Relaxed structures from a DFT study of these cases:
- rutile TiO2 with 4 F for O and 1 Ti vacancy in 8 formula units; lowest arrangement found, stress-free
- anatase TiO2 with 4 F for O and 1 Ti vacancy in 8 formula units; lowest arrangement found, stress-free
- α-PbO2-type TiO2 with 4 F for O and 1 Ti vacancy in 8 formula units; lowest arrangement found, stress-free

They can include metastable forms, forms that only their symmetry keeps from distorting, and reference structures, such as a clean host or a free molecule. Many lattices were held, and may come from another functional. Learned potentials proposed many of the starting structures, and made any amorphous part.

A crystal, started in the rutile structure (Ti7O12F4), loosely relaxed in PBEsol with the lattice free:
{"group": "Imm2", "cell": {"a": 6.523, "b": 11.809, "c": 6.55}, "sites": [["F", "4c", 0.1855, 0, 0.9915], ["F", "4d", 0, 0.359, 0.2856], ["O", "4c", 0.1932, 0.5, 0.9993], ["O", "4d", 0, 0.1213, 0.2997], ["O", "4d", 0, 0.1252, 0.6898], ["O", "4d", 0, 0.3634, 0.7038], ["O", "8e", 0.1966, 0.2466, 0.9982], ["Ti", "2a", 0, 0, 0.5094], ["Ti", "4d", 0, 0.1332, 0.017], ["Ti", "4d", 0, 0.2538, 0.5127], ["Ti", "4d", 0, 0.378, 0.976]]}

A crystal, started in the rutile structure (4 F, 12 O and 7 Ti atoms), loosely relaxed in PBEsol with the lattice free:
23
Lattice="4.6982 4.6917 -0.0236 4.5883 -4.5819 0.0012 -4.6287 -0.0388 -5.8482" pbc="T T T"
O -3.163 1.4 -5.85
O -1.348 -1.364 -5.743
F 1.386 1.35 -5.726
Ti 2.396 2.474 -4.563
O 0.943 -0.886 -4.364
O -0.866 0.923 -4.373
O 3.741 0.959 -4.434
O 0.976 3.714 -4.439
Ti 2.223 -2.285 -4.264
O 1.35 -3.269 -3.057
F 3.32 -1.291 -3.078
O 3.246 3.234 -2.962
Ti -0.191 -0.036 -2.936
Ti 4.796 0.137 -2.942
F 1.441 1.398 -2.92
O 3.768 -3.733 -1.478
F 0.904 -0.885 -1.487
O 5.563 -0.854 -1.481
O 3.779 0.937 -1.483
Ti 2.456 2.367 -1.335
Ti 4.535 -4.46 -0.013
Ti 4.586 -0.065 -0.028
O 3.302 3.263 -0.047

A crystal, started in the rutile structure (4 F, 12 O and 7 Ti atoms), loosely relaxed in PBEsol with the lattice free:
23
Lattice="4.7733 4.7693 0.0317 4.5797 -4.5758 -0.0003 -4.6969 -0.1175 -5.8343" pbc="T T T"
Ti -0.042 4.514 -5.799
F 0.874 -0.911 -4.386
O -0.844 0.817 -4.386
O 3.79 0.975 -4.353
O 0.994 3.767 -4.356
Ti 2.472 2.427 -4.203
Ti 0.051 0.229 -2.935
Ti 4.857 0.232 -2.895
O 1.462 1.46 -2.937
O 3.298 3.281 -2.858
O 1.33 -3.269 -2.797
F 3.311 -1.285 -2.797
Ti 2.23 -2.242 -1.635
O 3.693 -3.648 -1.482
O 0.923 -0.906 -1.494
O 5.569 -0.818 -1.402
O 3.754 0.966 -1.425
Ti 2.407 2.474 -1.285
F 1.379 1.356 -0.148
O 3.384 3.367 -0.092
O 3.177 -1.399 0.006
Ti 4.404 -0.038 0.008
F 6.163 1.565 -0.014

A crystal, started in the rutile structure (4 F, 12 O and 7 Ti atoms), loosely relaxed in PBEsol with the lattice free:
23
Lattice="4.7191 4.7111 0.009 4.5868 -4.5787 -0.0018 -4.6576 -0.0732 -5.8547" pbc="T T T"
Ti -4.515 0.021 -5.838
Ti 0.043 0.221 -5.849
O 1.478 1.477 -5.828
O 1.322 -3.272 -5.75
F 3.304 -1.292 -5.685
Ti 2.186 -2.307 -4.526
O 0.904 -0.908 -4.423
O -0.899 0.911 -4.415
O 3.744 0.974 -4.357
O 0.986 3.738 -4.346
Ti 2.237 2.309 -4.219
F 3.364 3.348 -3.073
O 1.372 1.359 -3.028
O 1.398 -3.204 -2.949
O 3.209 -1.377 -2.882
Ti 0.101 0.043 -2.907
Ti 4.456 0.036 -2.904
Ti 2.265 -2.391 -1.597
O 3.693 -3.707 -1.458
O 0.899 -0.911 -1.456
O 3.839 0.932 -1.45
F 5.561 -0.802 -1.449
F 3.255 -1.345 -0.018

A crystal, started in the rutile structure (4 F, 12 O and 7 Ti atoms), loosely relaxed in PBEsol with the lattice free:
23
Lattice="4.6577 4.6515 0.018 4.6 -4.5937 0.0023 -4.642 -0.039 -5.8855" pbc="T T T"
Ti -0.165 0.032 -5.863
O 1.415 1.411 -5.867
Ti 0.065 4.544 -5.858
O -1.431 -1.423 -5.831
Ti 2.364 2.238 -4.488
F 0.874 -0.877 -4.38
O -0.86 0.863 -4.391
O 3.731 0.893 -4.397
O 0.904 3.716 -4.4
Ti -0.116 0.102 -2.947
Ti 4.741 0.118 -2.918
O 1.415 1.424 -2.924
O 3.22 3.232 -2.916
O 1.332 -3.259 -2.799
F 3.28 -1.31 -2.754
Ti 2.266 2.378 -1.579
O 3.695 -3.681 -1.455
Ti 2.207 -2.327 -1.544
O 0.904 -0.898 -1.456
O 5.529 -0.889 -1.411
O 3.693 0.939 -1.418
F 1.354 1.354 -0.105
F 3.288 3.288 -0.104

A crystal, started in the rutile structure (Ti7O12F4), relaxed in PBEsol with the lattice free:
{"group": "C2/m", "cell": {"a": 13.44, "b": 6.53, "c": 6.539, "beta": 118.54}, "sites": [["F", "4g", 0, 0.1856, 0], ["F", "4i", 0.1407, 0.5, 0.3544], ["O", "4h", 0, 0.3069, 0.5], ["O", "4i", 0.1215, 0, 0.4242], ["O", "4i", 0.1246, 0, 0.8181], ["O", "4i", 0.1373, 0.5, 0.9334], ["O", "8j", 0.2465, 0.1965, 0.2492], ["Ti", "2c", 0, 0, 0.5], ["Ti", "4i", 0.1214, 0.5, 0.6465], ["Ti", "4i", 0.1337, 0, 0.1475], ["Ti", "4i", 0.2472, 0.5, 0.2332]]}

A crystal, started in the rutile structure (Ti7O12F4), relaxed in r2SCAN+rVV10 with the lattice free:
{"group": "C2/m", "cell": {"a": 13.444, "b": 6.511, "c": 6.52, "beta": 118.41}, "sites": [["F", "4g", 0, 0.1867, 0], ["F", "4i", 0.1391, 0.5, 0.3525], ["O", "4h", 0, 0.3064, 0.5], ["O", "4i", 0.1218, 0, 0.424], ["O", "4i", 0.1249, 0, 0.819], ["O", "4i", 0.1357, 0.5, 0.9335], ["O", "8j", 0.2469, 0.1966, 0.2498], ["Ti", "2c", 0, 0, 0.5], ["Ti", "4i", 0.1213, 0.5, 0.6471], ["Ti", "4i", 0.1334, 0, 0.1465], ["Ti", "4i", 0.2463, 0.5, 0.2325]]}

A crystal, started in the rutile structure (Ti7O12F4), relaxed in LDA with the lattice free:
{"group": "C2/m", "cell": {"a": 13.321, "b": 6.461, "c": 6.466, "beta": 118.45}, "sites": [["F", "4g", 0, 0.1867, 0], ["F", "4i", 0.1398, 0.5, 0.354], ["O", "4h", 0, 0.306, 0.5], ["O", "4i", 0.1219, 0, 0.4242], ["O", "4i", 0.1245, 0, 0.8198], ["O", "4i", 0.1363, 0.5, 0.9344], ["O", "8j", 0.2472, 0.1969, 0.25], ["Ti", "2c", 0, 0, 0.5], ["Ti", "4i", 0.1213, 0.5, 0.6468], ["Ti", "4i", 0.1333, 0, 0.1441], ["Ti", "4i", 0.2471, 0.5, 0.2353]]}

A crystal, started in the columbite structure (4 F, 12 O and 7 Ti atoms), loosely relaxed in PBEsol with the lattice free:
23
Lattice="-0.0138 -0.0044 4.9233 4.5521 5.5211 -0.0177 -4.5669 5.5333 0.0078" pbc="T T T"
O -1.236 2.104 0.404
O 3.545 4.848 0.389
O -1.217 7.627 0.421
O -1.125 4.901 0.624
Ti -2.283 3.681 1.139
Ti -0.004 0.991 1.211
Ti 2.453 3.643 1.219
Ti -0.174 6.33 1.317
F 1.159 4.892 1.86
O 1.218 2.111 2.07
O -3.536 4.836 2.074
O 1.212 7.545 2.082
F -1.308 3.318 2.83
O 3.518 6.18 2.843
O -1.091 6.297 2.873
O -1.277 8.981 2.884
Ti 2.255 7.333 3.573
Ti 0.053 10.142 3.641
Ti -2.304 7.327 3.672
O -3.539 6.183 4.536
F 1.078 6.253 4.549
O 1.235 8.942 4.47
F 1.305 3.337 4.595

A crystal, started in the columbite structure (4 F, 12 O and 7 Ti atoms), loosely relaxed in PBEsol with the lattice free:
23
Lattice="0.0054 -0.0115 4.9194 4.5704 5.5479 -0.0079 -4.5465 5.5282 -0.0178" pbc="T T T"
O -1.221 2.112 0.369
O 3.551 4.879 0.371
O -1.159 7.611 0.392
F -1.091 4.895 0.623
Ti 2.357 3.638 1.137
Ti 0.075 6.453 1.121
Ti 0.012 0.981 1.191
Ti -2.408 3.627 1.197
F 1.147 4.91 1.913
O -3.508 4.843 2.019
O 1.235 7.626 2.026
O 1.234 2.097 2.06
F -1.307 3.313 2.768
O 3.547 6.184 2.827
F -1.042 6.323 2.807
O -1.201 8.971 2.847
Ti -0.02 10.125 3.627
Ti 2.298 7.303 3.684
Ti -2.396 7.465 3.715
O -3.493 6.163 4.499
O 1.3 8.983 4.474
O 1.358 3.317 4.592
O 1.112 6.283 4.552

A crystal, started in the columbite structure (4 F, 12 O and 7 Ti atoms), loosely relaxed in PBEsol with the lattice free:
23
Lattice="0.0214 0.0218 4.9214 4.5029 5.5095 0.0441 -4.6362 5.6199 0.0045" pbc="T T T"
O -1.245 2.141 0.372
O 3.476 4.857 0.449
F -1.261 7.64 0.404
F -1.219 4.987 0.526
Ti -0.078 0.978 1.201
Ti -2.449 3.721 1.312
Ti 2.231 3.772 1.364
Ti 0.004 6.322 1.43
O 1.062 4.952 1.935
O 1.233 2.121 2.058
O -3.605 4.961 2.072
O 1.101 7.674 2.081
O -1.374 3.405 2.755
O -1.169 6.354 2.825
O 3.462 6.208 2.88
O -1.372 9.055 2.929
Ti -2.38 7.397 3.596
Ti 2.37 7.536 3.653
Ti -0.065 10.194 3.772
O -3.597 6.296 4.521
O 1.136 9.052 4.546
F 0.989 6.42 4.589
F 1.37 3.311 4.652

A crystal, started in the columbite structure (Ti7O12F4), loosely relaxed in PBEsol with the lattice free:
{"group": "C2", "cell": {"a": 9.098, "b": 11.091, "c": 4.9, "beta": 90.51}, "sites": [["F", "4c", 0.1226, 0.5558, 0.3664], ["F", "4c", 0.1443, 0.6961, 0.8136], ["O", "4c", 0.1132, 0.0585, 0.3332], ["O", "4c", 0.1134, 0.9396, 0.8305], ["O", "4c", 0.119, 0.4299, 0.819], ["O", "4c", 0.1318, 0.3078, 0.3315], ["O", "4c", 0.1345, 0.8054, 0.33], ["O", "4c", 0.138, 0.1857, 0.834], ["Ti", "2a", 0, 0.0775, 0], ["Ti", "2b", 0, 0.414, 0.5], ["Ti", "2b", 0, 0.9054, 0.5], ["Ti", "4c", 0.2369, 0.1692, 0.5016], ["Ti", "4c", 0.245, 0.3387, 0.9921]]}

A crystal, started in the columbite structure (4 F, 12 O and 7 Ti atoms), loosely relaxed in PBEsol with the lattice free:
23
Lattice="0.0368 0.0111 4.8997 4.5161 5.5289 0.0464 -4.6202 5.6152 -0.0217" pbc="T T T"
O -1.234 2.16 0.365
O 3.498 4.874 0.437
F -1.244 7.657 0.37
F -1.182 4.95 0.545
Ti -0.056 1.019 1.181
Ti -2.481 3.705 1.211
Ti 2.248 3.763 1.347
Ti 0.096 6.295 1.342
O 1.239 2.134 2.043
O -3.57 4.938 2.014
O 1.108 4.946 1.97
O 1.161 7.692 2.071
F -1.331 3.405 2.734
O -1.15 6.364 2.765
O 3.503 6.206 2.871
O -1.316 9.057 2.882
Ti -2.316 7.38 3.554
Ti 2.214 7.35 3.725
Ti -0.073 10.247 3.704
O -3.558 6.277 4.469
O 1.202 9.062 4.508
F 1.388 3.328 4.626
O 1.043 6.379 4.573

A crystal, started in the columbite structure (4 F, 12 O and 7 Ti atoms), relaxed in PBEsol with the lattice free:
23
Lattice="-0.0149 -0.0263 4.936 4.5644 5.5239 -0.0433 -4.5639 5.5235 -0.0156" pbc="T T T"
O -1.242 2.111 0.404
O 3.55 4.859 0.375
O -1.225 7.639 0.354
O -1.144 4.936 0.646
Ti 0.026 6.35 1.008
Ti -0.09 0.972 1.24
Ti 2.484 3.623 1.223
Ti -2.26 3.7 1.154
F 1.154 4.851 1.836
O 1.17 7.526 2.035
O 1.227 2.093 2.072
O -3.549 4.824 2.07
F -1.337 3.311 2.813
O 3.519 6.167 2.817
F -1.109 6.282 2.871
O -1.271 8.947 2.851
Ti 2.173 7.289 3.576
Ti 0.068 10.117 3.604
Ti -2.408 7.342 3.66
O 1.246 8.946 4.446
O -3.549 6.178 4.514
O 1.062 6.225 4.502
F 1.287 3.309 4.581

A crystal, started in the columbite structure (4 F, 12 O and 7 Ti atoms), loosely relaxed in r2SCAN+rVV10 with the lattice free:
23
Lattice="-0.0138 -0.0248 4.9302 4.556 5.5212 -0.0406 -4.5482 5.5148 -0.0149" pbc="T T T"
O -1.23 2.115 0.399
O 3.533 4.862 0.374
O -1.216 7.636 0.352
O -1.133 4.931 0.616
Ti 0.033 6.337 1.011
Ti -0.084 0.975 1.242
Ti 2.469 3.626 1.223
Ti -2.241 3.702 1.154
F 1.144 4.852 1.864
O 1.171 7.53 2.035
O 1.222 2.102 2.072
O -3.528 4.829 2.07
F -1.315 3.31 2.81
O 3.509 6.159 2.814
O -1.259 8.931 2.847
F -1.102 6.259 2.862
Ti 2.168 7.283 3.58
Ti 0.07 10.102 3.603
Ti -2.393 7.33 3.661
O 1.244 8.932 4.448
O -3.529 6.165 4.512
O 1.071 6.202 4.5
F 1.273 3.311 4.577

A crystal, started in the columbite structure (4 F, 12 O and 7 Ti atoms), loosely relaxed in LDA with the lattice free:
23
Lattice="-0.0131 -0.0239 4.8893 4.5173 5.4636 -0.039 -4.5156 5.4622 -0.0147" pbc="T T T"
O -1.214 7.559 0.347
O -1.228 2.086 0.394
O 3.505 4.808 0.372
O -1.128 4.88 0.63
Ti 0.026 6.276 1.007
Ti -2.239 3.647 1.149
Ti -0.076 0.953 1.229
Ti 2.433 3.584 1.216
F 1.134 4.81 1.845
O 1.218 2.083 2.047
O -3.511 4.783 2.043
O 1.164 7.461 2.014
F -1.308 3.279 2.79
O 3.485 6.096 2.797
F -1.082 6.207 2.833
O -1.259 8.842 2.831
Ti 2.156 7.214 3.556
Ti -2.363 7.265 3.63
Ti 0.059 10.01 3.579
O 1.232 8.844 4.407
F 1.262 3.28 4.538
O -3.504 6.108 4.474
O 1.055 6.14 4.459
